Relaxed point defects in NaAc5Se8 (I-4)

Each is one defect in a periodic cell, named by the atoms that it adds and removes. Nearby atoms may have rearranged, and its site needn't be the most stable one. Unless it was free, the lattice is the bulk crystal's, which may come from another functional.

Zr in place of one Ac atom (Ac19Na4Se32Zr, charge -1, atomic moments summing to 1.2 μB), relaxed in r2SCAN+rVV10:
56
Lattice="-9.3187 9.3187 0 9.3187 9.3187 0 0 9.3187 -9.352" pbc="T T T"
Se 3.025 17.894 -8.919
Se -6.309 17.953 -8.917
Se -3.019 19.323 -8.92
Se 6.287 19.381 -8.923
Ac 5.911 16.38 -8.158
Ac 3.414 20.892 -8.156
Ac 3.314 11.677 -8.148
Ac -3.31 16.273 -8.147
Se -6.253 14.633 -7.551
Se -3.068 22.645 -7.566
Se -2.638 13.37 -7.483
Se 2.629 14.581 -7.472
Ac 0.002 23.297 -7.025
Se -0.675 7.716 -6.521
Se 0.662 11.152 -6.51
Se -0.663 16.829 -6.513
Se 0.673 20.246 -6.526
Zr -0.014 14.004 -6.377
Ac -2.283 10.642 -5.924
Ac 2.287 17.302 -5.924
Ac -6.94 17.415 -5.908
Ac -2.381 19.837 -5.909
Se -5.32 10.986 -5.151
Se 5.329 16.984 -5.155
Se 3.962 10.972 -5.128
Se -3.96 16.981 -5.131
Na -4.686 13.976 -4.671
Na 4.683 13.971 -4.681
Se 7.676 13.278 -4.274
Se -7.68 14.673 -4.275
Se -1.625 13.279 -4.155
Se 1.608 14.672 -4.15
Ac -1.229 6.987 -3.534
Ac -8.087 11.64 -3.531
Ac 1.204 11.672 -3.505
Ac -1.199 16.273 -3.51
Se 1.686 8.615 -2.926
Se -1.668 10.024 -2.903
Se 1.68 17.928 -2.917
Se -1.671 19.333 -2.918
Ac -4.654 9.324 -2.35
Ac 4.665 9.322 -2.355
Se -3.967 6.321 -1.81
Se -5.355 12.323 -1.804
Se 3.968 12.319 -1.773
Se -3.973 15.642 -1.773
Ac -2.234 3.493 -1.165
Ac 2.232 5.814 -1.168
Ac -2.329 12.769 -1.182
Ac 2.332 15.184 -1.183
Se 0.697 2.947 -0.596
Se -0.694 6.368 -0.588
Se 0.687 12.331 -0.436
Se -0.682 15.634 -0.434
Na -0.021 9.299 -0.065
Na 0.023 18.659 -0.071

Zr in place of one Ac atom (Ac19Na4Se32Zr, atomic moments summing to 0.6 μB), relaxed in r2SCAN+rVV10:
56
Lattice="-9.3187 9.3187 0 9.3187 9.3187 0 0 9.3187 -9.352" pbc="T T T"
Se -6.306 17.948 -8.908
Se 3.028 17.856 -8.91
Se -3.008 19.326 -8.913
Se 6.271 19.406 -8.92
Ac 3.328 11.66 -8.168
Ac -3.307 16.281 -8.154
Ac 5.94 16.396 -8.17
Ac 3.373 20.865 -8.172
Se -3.09 22.656 -7.574
Se -2.552 13.364 -7.462
Se -6.226 14.609 -7.549
Se 2.563 14.571 -7.439
Ac 0.004 23.296 -7.025
Se -0.66 7.73 -6.523
Se 0.633 11.19 -6.518
Se -0.638 16.72 -6.488
Se 0.65 20.224 -6.519
Zr 0.025 13.953 -6.445
Ac -2.326 10.588 -5.908
Ac -6.923 17.392 -5.903
Ac 2.317 17.363 -5.895
Ac -2.4 19.87 -5.902
Se -5.336 10.986 -5.157
Se 5.333 16.978 -5.159
Se 3.938 10.969 -5.137
Se -3.931 17.001 -5.139
Na -4.68 13.985 -4.671
Na 4.681 13.965 -4.672
Se 7.672 13.291 -4.283
Se -7.676 14.669 -4.28
Se -1.604 13.317 -4.201
Se 1.589 14.671 -4.172
Ac -1.224 6.997 -3.536
Ac -8.098 11.641 -3.524
Ac 1.197 11.664 -3.498
Ac -1.2 16.31 -3.464
Se 1.682 8.612 -2.926
Se -1.673 10.049 -2.903
Se 1.673 17.925 -2.894
Se -1.673 19.354 -2.911
Ac 4.661 9.323 -2.357
Ac -4.653 9.322 -2.343
Se -3.966 6.319 -1.809
Se -5.356 12.324 -1.808
Se 3.961 12.319 -1.775
Se -3.971 15.641 -1.773
Ac -2.235 3.499 -1.181
Ac 2.225 5.816 -1.18
Ac -2.33 12.778 -1.188
Ac 2.341 15.173 -1.173
Se 0.692 2.963 -0.582
Se -0.694 6.385 -0.591
Se 0.679 12.332 -0.435
Se -0.672 15.627 -0.427
Na -0.02 9.297 -0.081
Na 0.023 18.67 -0.071

As in place of one Se atom (Ac20AsNa4Se31, charge +3), loosely relaxed in r2SCAN+rVV10:
56
Lattice="-9.3187 9.3187 0 9.3187 9.3187 0 0 9.3187 -9.352" pbc="T T T"
Na 0.012 18.66 -9.322
Se 2.979 17.95 -8.963
Se -2.964 19.356 -8.954
Se 0.508 11.662 -8.87
Se -6.221 17.917 -8.946
Se 6.206 19.361 -8.939
Ac -3.417 16.339 -8.199
Ac 5.796 16.36 -8.222
Ac 3.408 20.951 -8.188
Ac -5.695 20.913 -8.133
Se -6.305 14.677 -7.577
Se 2.961 14.65 -7.618
Se -2.987 22.633 -7.556
Se -3.039 13.317 -7.549
Ac 0.016 23.305 -7.048
Ac -0.042 14.074 -6.908
As 0.618 10.537 -6.709
Se -0.544 8.346 -6.588
Se -0.678 17.032 -6.542
Se 0.674 20.332 -6.517
Ac -6.754 17.324 -5.892
Ac 2.379 17.393 -5.91
Ac -2.358 19.885 -5.883
Ac -2.571 10.669 -5.85
Se 5.461 17.017 -5.194
Se -5.476 10.976 -5.082
Se 3.879 10.982 -5.116
Se -3.849 17.038 -5.118
Na -4.683 14.003 -4.71
Na 4.677 14.016 -4.707
Se 7.689 13.332 -4.257
Se 1.65 14.648 -4.261
Se -7.713 14.704 -4.303
Se -1.642 13.319 -4.235
Ac 1.145 20.993 -3.556
Ac -1.165 16.322 -3.484
Ac -1.154 7.018 -3.443
Ac 1.149 11.673 -3.398
Se 1.658 8.634 -2.944
Se -1.676 10.075 -2.905
Se 1.651 17.935 -2.918
Se -1.62 19.405 -2.861
Ac 4.667 9.37 -2.368
Ac -4.67 9.335 -2.339
Se -3.914 15.663 -1.871
Se -3.897 6.345 -1.839
Se -5.606 12.356 -1.751
Se 3.921 12.372 -1.822
Ac 2.411 5.983 -1.27
Ac 6.92 12.736 -1.197
Ac -2.37 12.792 -1.225
Ac 2.343 15.205 -1.224
Se -0.575 5.962 -0.52
Se 0.657 12.369 -0.46
Se -0.714 15.597 -0.391
Na -0.07 18.35 -0.333

As in place of one Se atom (Ac20AsNa4Se31, charge +2, atomic moments summing to 0.5 μB), loosely relaxed in r2SCAN+rVV10:
56
Lattice="-9.3187 9.3187 0 9.3187 9.3187 0 0 9.3187 -9.352" pbc="T T T"
Na 0.01 18.669 -9.333
Se 0.541 11.823 -9.048
Se -6.228 17.929 -8.958
Se 2.989 17.963 -8.959
Se -2.965 19.347 -8.955
Se 6.241 19.341 -8.935
Ac -3.435 16.338 -8.176
Ac 5.856 16.348 -8.157
Ac 3.415 20.959 -8.168
Ac -5.709 20.934 -8.136
Se -6.309 14.69 -7.574
Se 2.981 14.67 -7.602
Se -2.985 22.614 -7.557
Se -3.03 13.296 -7.548
Ac 0.001 23.353 -7.038
Ac -0.035 14.087 -6.93
As 0.686 10.828 -6.849
Se -0.657 7.865 -6.488
Se -0.703 17.046 -6.521
Se 0.684 20.332 -6.499
Ac -2.481 10.578 -5.889
Ac -6.868 17.366 -5.925
Ac 2.365 17.421 -5.911
Ac -2.362 19.877 -5.888
Se -5.416 10.983 -5.103
Se 3.877 10.98 -5.111
Se -3.913 17.037 -5.122
Se 5.364 17.016 -5.139
Na -4.676 14.001 -4.727
Na 4.662 14.017 -4.688
Se -7.68 14.681 -4.265
Se 1.644 14.673 -4.26
Se -1.639 13.304 -4.247
Se 7.688 13.301 -4.244
Ac 1.17 20.993 -3.551
Ac -1.179 6.989 -3.476
Ac -1.188 16.317 -3.483
Ac 1.162 11.694 -3.427
Se 1.651 8.644 -2.947
Se -1.657 10.062 -2.914
Se 1.647 17.947 -2.907
Se -1.63 19.39 -2.861
Ac -4.661 9.337 -2.353
Ac 4.661 9.357 -2.363
Se -3.914 6.335 -1.818
Se -5.549 12.359 -1.76
Se 3.93 12.357 -1.812
Se -3.915 15.669 -1.83
Ac 2.399 5.983 -1.253
Ac 6.932 12.745 -1.197
Ac -2.349 12.788 -1.234
Ac 2.333 15.202 -1.23
Se -0.595 6.027 -0.503
Se 0.671 12.358 -0.469
Se -0.701 15.585 -0.446
Na -0.065 18.363 -0.207

Sr in place of one Ac atom (Ac19Na4Se32Sr, charge +1), relaxed in r2SCAN+rVV10:
56
Lattice="-9.3187 9.3187 0 9.3187 9.3187 0 0 9.3187 -9.352" pbc="T T T"
Se 0.587 12.017 -9.19
Se -6.251 17.954 -8.917
Se 2.999 17.977 -8.943
Se -2.982 19.334 -8.948
Se 6.279 19.312 -8.92
Ac -3.401 16.3 -8.151
Ac 5.864 16.315 -8.131
Ac -5.734 20.986 -8.119
Ac 3.439 20.965 -8.148
Se -6.314 14.686 -7.561
Se 3.023 14.7 -7.565
Se -3.025 13.276 -7.534
Se -2.962 22.577 -7.549
Se 0.646 11.028 -6.98
Ac 0.006 23.327 -7.024
Sr -0.014 14.119 -6.941
Se -0.672 7.721 -6.461
Se -0.71 17.057 -6.516
Se 0.706 20.323 -6.475
Ac -2.431 10.584 -5.9
Ac -6.907 17.332 -5.911
Ac 2.347 17.388 -5.902
Ac -2.348 19.839 -5.886
Se 3.865 10.946 -5.122
Se -5.382 10.971 -5.098
Se -3.939 17.007 -5.119
Se 5.361 17.027 -5.118
Na -4.644 13.975 -4.687
Na 4.646 14.008 -4.684
Se -1.621 13.28 -4.236
Se 7.684 13.274 -4.223
Se -7.659 14.654 -4.226
Se 1.668 14.677 -4.225
Ac -1.192 6.966 -3.478
Ac 1.183 11.717 -3.453
Ac -1.177 16.287 -3.512
Ac 1.173 20.975 -3.539
Se 1.656 8.642 -2.938
Se -1.644 10.043 -2.912
Se 1.653 17.952 -2.887
Se -1.645 19.367 -2.862
Ac -4.656 9.331 -2.337
Ac 4.667 9.33 -2.35
Se -3.928 6.331 -1.801
Se 3.941 12.33 -1.806
Se -5.524 12.351 -1.766
Se -3.913 15.658 -1.815
Ac 2.389 5.976 -1.197
Ac 6.937 12.75 -1.164
Ac -2.339 12.77 -1.233
Ac 2.334 15.213 -1.212
Se -0.61 6.099 -0.511
Se 0.684 12.341 -0.474
Se -0.693 15.587 -0.448
Na -0.044 18.406 -0.058
Na -0.002 9.295 -0.012
